Relaxed structures from a DFT study of CH3Cl adsorbed on Al/Ir-terminated IrAl(110)

They can include metastable forms and reference structures, such as a clean host or a free molecule. Learned potentials proposed many of the starting structures, and made any amorphous part.

A slab (Al32CClH3Ir32), relaxed in rev-vdW-DF2 with the first 32 atoms held:
69
Lattice="10.4141 0 0 -3.4714 9.8185 0 0 0 25" pbc="T T F"
Ir 0.868 1.227 6
Al 3.471 1.227 6
Ir 6.075 1.227 6
Al 8.678 1.227 6
Al 0 3.682 6
Ir 2.603 3.682 6
Al 5.207 3.682 6
Ir 7.81 3.682 6
Ir -0.868 6.136 6
Al 1.736 6.136 6
Ir 4.339 6.136 6
Al 6.943 6.136 6
Al -1.736 8.591 6
Ir 0.868 8.591 6
Al 3.471 8.591 6
Ir 6.075 8.591 6
Al 0 0 8.126
Ir 2.603 0 8.126
Al 5.207 0 8.126
Ir 7.81 0 8.126
Ir -0.868 2.455 8.126
Al 1.736 2.455 8.126
Ir 4.339 2.455 8.126
Al 6.943 2.455 8.126
Al -1.736 4.909 8.126
Ir 0.868 4.909 8.126
Al 3.471 4.909 8.126
Ir 6.075 4.909 8.126
Ir -2.603 7.364 8.126
Al 0 7.364 8.126
Ir 2.603 7.364 8.126
Al 5.207 7.364 8.126
Ir 0.866 1.226 10.195
Ir 6.071 1.231 10.196
Ir 2.575 3.702 10.217
Ir 7.81 3.679 10.195
Ir -0.841 6.117 10.215
Ir 4.34 6.138 10.196
Ir 0.871 8.594 10.194
Ir 6.08 8.588 10.196
Al 3.47 1.231 10.276
Al 8.672 1.218 10.268
Al -0.006 3.674 10.297
Al 5.203 3.682 10.276
Al 1.743 6.145 10.299
Al 6.946 6.136 10.276
Al -1.735 8.588 10.275
Al 3.478 8.6 10.267
Ir 2.604 -0.001 12.281
Ir 7.81 -0.001 12.284
Ir 9.52 2.418 12.28
Ir 4.33 2.462 12.278
Ir 6.074 4.909 12.281
Ir -2.595 7.357 12.279
Ir 2.633 7.404 12.282
Ir 0.864 4.912 12.373
Al 0.008 7.403 12.445
Al 5.21 0.024 12.536
Al 1.729 2.414 12.461
Al 6.923 2.443 12.54
Al 3.503 4.932 12.467
Al 8.641 4.888 12.465
Al 5.227 7.374 12.54
Al 6.939 9.795 12.54
Cl 0.782 4.742 14.93
H 2.138 6.683 15.195
H 0.409 6.992 15.623
C 1.255 6.304 15.724
H 1.464 6.064 16.772

A slab (Al32CClH3Ir32), relaxed in rev-vdW-DF2 with the first 32 atoms held:
69
Lattice="10.4141 0 0 -3.4714 9.8185 0 0 0 25" pbc="T T F"
Ir 0.868 1.227 6
Al 3.471 1.227 6
Ir 6.075 1.227 6
Al 8.678 1.227 6
Al 0 3.682 6
Ir 2.603 3.682 6
Al 5.207 3.682 6
Ir 7.81 3.682 6
Ir -0.868 6.136 6
Al 1.736 6.136 6
Ir 4.339 6.136 6
Al 6.943 6.136 6
Al -1.736 8.591 6
Ir 0.868 8.591 6
Al 3.471 8.591 6
Ir 6.075 8.591 6
Al 0 0 8.126
Ir 2.603 0 8.126
Al 5.207 0 8.126
Ir 7.81 0 8.126
Ir -0.868 2.455 8.126
Al 1.736 2.455 8.126
Ir 4.339 2.455 8.126
Al 6.943 2.455 8.126
Al -1.736 4.909 8.126
Ir 0.868 4.909 8.126
Al 3.471 4.909 8.126
Ir 6.075 4.909 8.126
Ir -2.603 7.364 8.126
Al 0 7.364 8.126
Ir 2.603 7.364 8.126
Al 5.207 7.364 8.126
Ir 0.863 1.231 10.196
Ir 6.072 1.225 10.194
Ir 2.603 3.68 10.195
Ir 7.784 3.701 10.215
Ir -0.867 6.139 10.195
Ir 4.368 6.117 10.217
Ir 0.872 8.588 10.196
Ir 6.077 8.593 10.195
Al 3.464 1.218 10.267
Al 8.678 1.23 10.275
Al -0.003 3.682 10.276
Al 5.2 3.673 10.299
Al 1.739 6.137 10.275
Al 6.949 6.144 10.297
Al -1.73 8.6 10.268
Al 3.472 8.587 10.276
Ir 2.604 0.001 12.284
Ir 7.811 0.001 12.281
Ir 4.31 2.415 12.282
Ir 9.538 2.461 12.279
Ir 0.869 4.91 12.281
Ir -2.577 7.4 12.28
Ir 2.613 7.356 12.278
Al 6.935 2.416 12.446
Ir 6.078 4.907 12.373
Al 0.004 0.023 12.54
Al 1.715 2.445 12.539
Al -1.698 4.93 12.465
Al 3.44 4.887 12.466
Al 0.02 7.375 12.54
Al 5.213 7.405 12.461
Al 1.733 9.794 12.536
Cl 6.163 5.08 14.93
H 4.773 3.162 15.19
H 6.492 2.828 15.641
C 5.656 3.531 15.728
H 5.438 3.78 16.771

A slab (Al32CClH3Ir32), relaxed in rev-vdW-DF2 with the first 32 atoms held:
69
Lattice="10.4141 0 0 -3.4714 9.8185 0 0 0 25" pbc="T T F"
Ir 0.868 1.227 6
Al 3.471 1.227 6
Ir 6.075 1.227 6
Al 8.678 1.227 6
Al 0 3.682 6
Ir 2.603 3.682 6
Al 5.207 3.682 6
Ir 7.81 3.682 6
Ir -0.868 6.136 6
Al 1.736 6.136 6
Ir 4.339 6.136 6
Al 6.943 6.136 6
Al -1.736 8.591 6
Ir 0.868 8.591 6
Al 3.471 8.591 6
Ir 6.075 8.591 6
Al 0 0 8.126
Ir 2.603 0 8.126
Al 5.207 0 8.126
Ir 7.81 0 8.126
Ir -0.868 2.455 8.126
Al 1.736 2.455 8.126
Ir 4.339 2.455 8.126
Al 6.943 2.455 8.126
Al -1.736 4.909 8.126
Ir 0.868 4.909 8.126
Al 3.471 4.909 8.126
Ir 6.075 4.909 8.126
Ir -2.603 7.364 8.126
Al 0 7.364 8.126
Ir 2.603 7.364 8.126
Al 5.207 7.364 8.126
Ir 0.867 1.225 10.196
Ir 6.047 1.246 10.214
Ir 2.632 3.662 10.217
Ir 7.812 3.685 10.194
Ir -0.864 6.134 10.196
Ir 4.34 6.138 10.196
Ir 0.865 8.589 10.195
Ir 6.07 8.595 10.197
Al 3.466 1.219 10.297
Al 8.675 1.227 10.275
Al 0.004 3.682 10.276
Al 5.213 3.691 10.299
Al 1.736 6.133 10.276
Al 6.948 6.146 10.267
Al -1.742 8.582 10.269
Al 3.47 8.594 10.277
Ir 7.801 0.007 12.279
Ir 9.545 2.455 12.281
Ir 0.878 4.904 12.278
Ir 6.102 4.95 12.282
Ir 2.603 7.362 12.281
Ir 7.809 7.363 12.284
Ir -0.894 9.782 12.28
Ir 4.34 2.453 12.374
Al 6.975 2.475 12.445
Al 1.698 2.436 12.462
Al -1.715 4.92 12.536
Al 3.481 4.946 12.468
Al -0.005 7.341 12.539
Al 5.209 7.387 12.54
Al 1.728 9.776 12.464
Al 6.922 9.807 12.54
Cl 4.218 2.299 14.931
H 5.566 4.246 15.191
H 6.453 2.736 15.636
C 5.513 3.291 15.727
H 5.21 3.411 16.772

A slab (Al32CClH3Ir32), relaxed in rev-vdW-DF2 with the first 32 atoms held:
69
Lattice="10.4141 0 0 -3.4714 9.8185 0 0 0 25" pbc="T T F"
Ir 0.868 1.227 6
Al 3.471 1.227 6
Ir 6.075 1.227 6
Al 8.678 1.227 6
Al 0 3.682 6
Ir 2.603 3.682 6
Al 5.207 3.682 6
Ir 7.81 3.682 6
Ir -0.868 6.136 6
Al 1.736 6.136 6
Ir 4.339 6.136 6
Al 6.943 6.136 6
Al -1.736 8.591 6
Ir 0.868 8.591 6
Al 3.471 8.591 6
Ir 6.075 8.591 6
Al 0 0 8.126
Ir 2.603 0 8.126
Al 5.207 0 8.126
Ir 7.81 0 8.126
Ir -0.868 2.455 8.126
Al 1.736 2.455 8.126
Ir 4.339 2.455 8.126
Al 6.943 2.455 8.126
Al -1.736 4.909 8.126
Ir 0.868 4.909 8.126
Al 3.471 4.909 8.126
Ir 6.075 4.909 8.126
Ir -2.603 7.364 8.126
Al 0 7.364 8.126
Ir 2.603 7.364 8.126
Al 5.207 7.364 8.126
Ir 0.866 1.226 10.196
Ir 6.07 1.23 10.196
Ir 2.575 3.702 10.217
Ir 7.809 3.679 10.194
Ir -0.841 6.118 10.215
Ir 4.34 6.139 10.195
Ir 0.87 8.593 10.195
Ir 6.08 8.588 10.197
Al 3.47 1.231 10.276
Al 8.672 1.218 10.267
Al -0.006 3.673 10.299
Al 5.203 3.682 10.276
Al 1.741 6.145 10.297
Al 6.945 6.137 10.275
Al -1.735 8.589 10.277
Al 3.478 8.6 10.268
Ir 2.604 0.002 12.281
Ir 7.811 0.001 12.284
Ir 9.518 2.414 12.282
Ir 4.329 2.461 12.278
Ir 6.075 4.91 12.281
Ir -2.595 7.358 12.279
Ir 2.629 7.401 12.28
Ir 0.865 4.911 12.374
Al 8.644 4.889 12.445
Al 5.211 0.023 12.54
Al 1.725 2.418 12.468
Al 6.921 2.444 12.536
Al 3.508 4.929 12.462
Al 0.007 7.407 12.464
Al 5.227 7.375 12.54
Al 6.94 9.796 12.54
Cl 0.989 5.063 14.93
H -0.359 3.117 15.204
H -1.25 4.632 15.625
C -0.31 4.079 15.728
H -0.014 3.972 16.776

A slab (Al32CClH3Ir32), relaxed in rev-vdW-DF2 with the first 32 atoms held:
69
Lattice="10.4141 0 0 -3.4714 9.8185 0 0 0 25" pbc="T T F"
Ir 0.868 1.227 6
Al 3.471 1.227 6
Ir 6.075 1.227 6
Al 8.678 1.227 6
Al 0 3.682 6
Ir 2.603 3.682 6
Al 5.207 3.682 6
Ir 7.81 3.682 6
Ir -0.868 6.136 6
Al 1.736 6.136 6
Ir 4.339 6.136 6
Al 6.943 6.136 6
Al -1.736 8.591 6
Ir 0.868 8.591 6
Al 3.471 8.591 6
Ir 6.075 8.591 6
Al 0 0 8.126
Ir 2.603 0 8.126
Al 5.207 0 8.126
Ir 7.81 0 8.126
Ir -0.868 2.455 8.126
Al 1.736 2.455 8.126
Ir 4.339 2.455 8.126
Al 6.943 2.455 8.126
Al -1.736 4.909 8.126
Ir 0.868 4.909 8.126
Al 3.471 4.909 8.126
Ir 6.075 4.909 8.126
Ir -2.603 7.364 8.126
Al 0 7.364 8.126
Ir 2.603 7.364 8.126
Al 5.207 7.364 8.126
Ir 0.867 1.226 10.198
Ir 6.073 1.229 10.196
Ir 2.604 3.682 10.199
Ir 7.809 3.683 10.196
Ir -0.866 6.135 10.195
Ir 4.339 6.136 10.2
Ir 0.87 8.59 10.195
Ir 6.076 8.593 10.198
Al 3.47 1.228 10.273
Al 8.681 1.225 10.276
Al 0.001 3.681 10.274
Al 5.206 3.683 10.28
Al 1.737 6.136 10.277
Al 6.942 6.137 10.273
Al -1.739 8.593 10.279
Al 3.473 8.59 10.274
Ir 2.602 0.006 12.276
Ir 4.337 2.45 12.28
Ir -0.864 2.452 12.273
Ir 0.867 4.907 12.278
Ir 6.079 4.913 12.28
Ir 2.606 7.365 12.278
Ir 7.805 7.364 12.276
Ir 4.343 9.816 12.274
Al 1.732 2.45 12.522
Al 6.942 2.455 12.509
Al -1.734 4.91 12.517
Al 3.473 4.908 12.519
Al -0.001 7.364 12.499
Al 5.21 7.369 12.523
Al 1.736 9.817 12.516
Al -3.469 9.817 12.652
Cl 10.304 0.086 15.372
H -2.276 7.927 15.539
H -1.261 9.413 15.485
C -2.151 8.946 15.921
H -2.141 8.979 17.014
